Relaxed structures: Cmcm Ca3VN3(001) on F-43m ZnSe(110)

2 cells of Ca3VN3(001) on 4 of ZnSe(110), with [110] along [1-1-2]; the film is strained by +3.9% and −1.0% in the plane and −0.6% along its normal. The learned potential PET-MAD placed the film on the substrate, for up to three pairs of terminations. DFT then relaxed up to 6 Å on each side of the interface, with the rest of the substrate held and the rest of the film rigid, and the same atoms of each slab alone.

The interface (54 Ca, 54 N, 40 Se, 18 V and 40 Zn atoms), relaxed in r2SCAN+rVV10:
206
Lattice="3.9914 5.6447 0 -11.9743 5.6447 0 0 0 53.76" pbc="T T F"
Se -7.986 4.356 6.677
Se -3.995 4.356 6.677
Se -0.003 4.356 6.677
Se -7.986 10.001 6.677
Zn -5.992 3.236 7.31
Zn -2 3.236 7.31
Zn 1.991 3.236 7.31
Zn -5.992 8.88 7.31
Zn -7.982 5.633 8.746
Zn -3.991 5.633 8.746
Zn 0.001 5.633 8.746
Zn -7.982 11.277 8.746
Se -1.996 1.408 8.847
Se -9.979 7.052 8.847
Se -5.988 7.052 8.847
Se -1.996 7.052 8.847
Zn -5.986 2.833 10.846
Zn -1.994 2.833 10.846
Zn 1.997 2.833 10.846
Se -7.982 4.252 10.802
Se -3.991 4.252 10.802
Se 0.001 4.252 10.802
Zn -5.986 8.478 10.846
Se -7.982 9.897 10.802
Zn 0 0 12.815
Se -1.996 1.411 12.815
Zn -7.983 5.645 12.815
Zn -3.991 5.645 12.815
Zn 0 5.645 12.815
Se -9.979 7.056 12.815
Se -5.987 7.056 12.815
Se -1.996 7.056 12.815
Zn -5.987 2.822 14.811
Zn -1.996 2.822 14.811
Zn 1.996 2.822 14.811
Se -7.983 4.234 14.811
Se -3.991 4.234 14.811
Se 0 4.233 14.811
Zn -5.987 8.467 14.811
Se -7.983 9.878 14.811
Zn 0 0 16.807
Se -1.996 1.411 16.807
Zn -7.983 5.645 16.807
Zn -3.991 5.645 16.807
Zn 0 5.645 16.807
Se -9.979 7.056 16.807
Se -5.987 7.056 16.807
Se -1.996 7.056 16.807
Zn -5.987 2.822 18.802
Zn -1.996 2.822 18.802
Zn 1.996 2.822 18.802
Se -7.983 4.234 18.802
Se -3.991 4.234 18.802
Se 0 4.233 18.802
Zn -5.987 8.467 18.802
Se -7.983 9.878 18.802
Se -1.991 7.007 20.718
Se -1.965 1.419 20.831
Zn -7.989 5.586 20.849
Zn 0.024 5.648 20.807
Zn -4.027 5.689 20.75
Se -9.98 7.022 20.809
Se -6.038 7.049 20.753
Zn -7.981 11.26 20.817
Zn -1.973 3.017 22.656
Se -4.034 4.22 22.668
Zn -2.022 8.438 22.665
Se -8.029 4.165 22.826
Zn -9.975 8.348 22.838
Zn -6.008 8.417 22.767
Se -8.046 9.864 22.848
Se 0.113 4.264 22.86
Se -6.129 6.902 24.593
Se -1.976 7.002 24.579
Zn 3.742 5.59 24.825
Zn 0.018 5.783 24.795
Zn -4.156 5.204 24.913
Se -10.116 6.992 24.912
Se -1.922 2.011 25.098
Zn -7.767 5.164 25.11
N 3.213 4.733 26.598
Ca -7.93 8.107 26.732
N 0.197 5.396 26.796
V 1.937 5.981 26.86
Ca -4.721 2.85 26.968
Ca 0.529 3.124 26.967
Ca -2.224 5.628 27.085
N -7.697 5.386 27.228
V -4.041 9.24 27.232
Ca -10.317 5.42 27.31
Ca -5.34 6.431 27.302
N -5.764 8.817 27.431
N -2.944 7.863 27.454
N -1.842 0.984 28.403
N 0.745 3.369 29.474
Ca 0.129 5.816 29.474
N -4.343 2.968 29.562
V -4.035 4.75 29.638
Ca 3.26 4.895 29.63
N -2.279 5.227 29.576
V -10.061 7.636 29.581
Ca -7.663 5.677 29.69
N -10.406 5.859 29.662
N -5.206 6.126 29.71
Ca -2.683 7.684 29.737
N -8.322 8.087 29.697
Ca -5.964 8.624 29.724
Ca -1.681 2.833 29.771
N -1.663 2.541 32.157
Ca -4.41 2.715 32.159
Ca 0.624 3.501 32.158
N 3.122 4.992 32.156
N -7.65 5.363 32.157
Ca -2.131 5.352 32.159
Ca -10.397 5.537 32.159
N 0.229 5.949 32.162
Ca -5.363 6.323 32.158
V 1.993 6.402 32.158
N -2.865 7.814 32.156
Ca -8.118 8.175 32.159
N -5.758 8.771 32.162
V -3.994 9.224 32.158
Ca -1.639 2.814 34.667
N -4.393 2.99 34.669
N 0.807 3.36 34.67
V -4.055 4.77 34.667
Ca 3.303 4.851 34.667
N -2.288 5.221 34.663
Ca -7.626 5.637 34.667
N -10.38 5.812 34.669
Ca 0.074 5.818 34.667
N -5.18 6.182 34.67
V -10.042 7.593 34.667
Ca -2.684 7.673 34.667
N -8.275 8.044 34.663
Ca -5.913 8.64 34.667
N -1.663 2.541 37.174
Ca -4.41 2.715 37.177
Ca 0.624 3.501 37.176
N 3.122 4.992 37.174
N -7.65 5.363 37.174
Ca -2.131 5.352 37.177
Ca -10.397 5.537 37.177
N 0.229 5.949 37.18
Ca -5.363 6.323 37.176
V 1.993 6.402 37.176
N -2.865 7.814 37.174
Ca -8.118 8.175 37.177
N -5.758 8.771 37.18
V -3.994 9.224 37.176
Ca -1.639 2.814 39.685
N -4.393 2.99 39.687
N 0.807 3.36 39.688
V -4.055 4.77 39.685
Ca 3.303 4.851 39.684
N -2.288 5.221 39.68
Ca -7.626 5.637 39.685
N -10.38 5.812 39.687
Ca 0.074 5.818 39.685
N -5.18 6.182 39.688
V -10.042 7.593 39.685
Ca -2.684 7.673 39.684
N -8.275 8.044 39.68
Ca -5.913 8.64 39.685
N -1.663 2.541 42.192
Ca -4.41 2.715 42.194
Ca 0.624 3.501 42.193
N 3.122 4.992 42.192
N -7.65 5.363 42.192
Ca -2.131 5.352 42.194
Ca -10.397 5.537 42.194
N 0.229 5.949 42.197
Ca -5.363 6.323 42.193
V 1.993 6.402 42.194
N -2.865 7.814 42.192
Ca -8.118 8.175 42.194
N -5.758 8.771 42.197
V -3.994 9.224 42.194
Ca 0.093 5.798 44.645
Ca -5.894 8.62 44.645
Ca -1.672 2.825 44.658
N -4.36 3.022 44.652
N 0.779 3.35 44.671
V -4.051 4.796 44.709
Ca 3.302 4.88 44.651
N -2.293 5.259 44.696
Ca -7.659 5.647 44.658
N -10.347 5.845 44.652
N -5.208 6.172 44.671
V -10.038 7.618 44.709
Ca -2.685 7.702 44.651
N -8.28 8.081 44.696
Ca -4.328 2.637 47.048
Ca -10.315 5.459 47.048
N 0.256 5.914 47.029
N -5.731 8.736 47.029
N -1.683 2.487 47.063
Ca 0.502 3.508 47.081
N 3.224 5.005 47.059
N -7.67 5.309 47.063
Ca -5.485 6.331 47.081
V 2.027 6.361 47.122
N -2.763 7.827 47.059
V -3.96 9.183 47.122
Ca -2.094 5.528 47.17
Ca -8.082 8.35 47.17

The strained slab of Cmcm Ca3VN3(001) alone (54 Ca, 54 N and 18 V atoms), relaxed in r2SCAN+rVV10:
126
Lattice="3.9914 5.6447 0 -11.9743 5.6447 0 0 0 33.6" pbc="T T F"
Ca -2.09 5.49 6.764
V 1.997 6.336 6.762
Ca -8.077 8.311 6.764
V -3.99 9.159 6.762
N -1.724 2.489 6.861
Ca -4.354 2.591 6.879
Ca 0.49 3.5 6.854
N 3.178 4.951 6.87
N -7.712 5.312 6.861
Ca -10.342 5.413 6.878
N 0.226 5.882 6.925
Ca -5.497 6.322 6.854
N -2.808 7.774 6.87
N -5.761 8.705 6.926
V -4.068 4.77 9.2
V -10.055 7.592 9.2
Ca -1.7 2.785 9.276
N -4.38 2.997 9.304
N 0.755 3.32 9.293
Ca 3.26 4.865 9.28
N -2.324 5.231 9.266
Ca -7.687 5.607 9.276
N -10.367 5.819 9.304
Ca 0.066 5.777 9.305
N -5.232 6.142 9.293
Ca -2.727 7.688 9.28
N -8.312 8.053 9.266
Ca -5.921 8.6 9.305
N -1.683 2.513 11.78
Ca -4.429 2.687 11.782
Ca 0.604 3.473 11.781
N 3.102 4.964 11.779
N -7.67 5.335 11.78
Ca -2.151 5.324 11.782
Ca -10.417 5.509 11.782
N 0.21 5.921 11.785
Ca -5.383 6.295 11.781
V 1.974 6.374 11.781
N -2.885 7.786 11.779
Ca -8.138 8.146 11.782
N -5.778 8.743 11.785
V -4.013 9.196 11.781
Ca -1.659 2.786 14.29
N -4.412 2.962 14.292
N 0.788 3.331 14.293
V -4.074 4.742 14.29
Ca 3.284 4.823 14.29
N -2.308 5.193 14.286
Ca -7.646 5.609 14.29
N -10.399 5.784 14.292
Ca 0.054 5.789 14.29
N -5.199 6.154 14.293
V -10.061 7.564 14.29
Ca -2.704 7.645 14.29
N -8.295 8.016 14.286
Ca -5.933 8.612 14.29
N -1.683 2.513 16.797
Ca -4.429 2.687 16.8
Ca 0.604 3.473 16.799
N 3.102 4.964 16.797
N -7.67 5.335 16.797
Ca -2.151 5.324 16.8
Ca -10.417 5.509 16.8
N 0.21 5.921 16.803
Ca -5.383 6.295 16.799
V 1.974 6.374 16.799
N -2.885 7.786 16.797
Ca -8.138 8.146 16.8
N -5.778 8.743 16.803
V -4.013 9.196 16.799
Ca -1.659 2.786 19.308
N -4.412 2.962 19.31
N 0.788 3.331 19.311
V -4.074 4.742 19.308
Ca 3.284 4.823 19.307
N -2.308 5.193 19.303
Ca -7.646 5.609 19.308
N -10.399 5.784 19.31
Ca 0.054 5.789 19.308
N -5.199 6.154 19.311
V -10.061 7.564 19.308
Ca -2.704 7.645 19.307
N -8.295 8.016 19.303
Ca -5.933 8.612 19.308
N -1.683 2.513 21.815
Ca -4.429 2.687 21.817
Ca 0.604 3.473 21.816
N 3.102 4.964 21.815
N -7.67 5.335 21.815
Ca -2.151 5.324 21.817
Ca -10.417 5.509 21.817
N 0.21 5.921 21.82
Ca -5.383 6.295 21.816
V 1.974 6.374 21.817
N -2.885 7.786 21.815
Ca -8.138 8.146 21.817
N -5.778 8.743 21.82
V -4.013 9.196 21.817
Ca -1.692 2.796 24.281
N -4.379 2.994 24.275
N 0.759 3.321 24.294
V -4.07 4.768 24.332
Ca 3.282 4.852 24.274
N -2.313 5.231 24.319
Ca -7.679 5.619 24.281
N -10.366 5.817 24.275
Ca 0.073 5.77 24.267
N -5.228 6.144 24.294
V -10.057 7.59 24.332
Ca -2.705 7.674 24.274
N -8.3 8.053 24.319
Ca -5.914 8.592 24.267
N -1.702 2.458 26.686
Ca -4.348 2.609 26.671
Ca 0.483 3.48 26.704
N 3.204 4.977 26.682
N -7.689 5.281 26.686
Ca -10.335 5.431 26.671
N 0.236 5.886 26.652
Ca -5.504 6.303 26.704
V 2.007 6.333 26.745
N -2.783 7.799 26.682
N -5.751 8.708 26.652
V -3.98 9.155 26.745
Ca -2.114 5.5 26.793
Ca -8.101 8.322 26.793
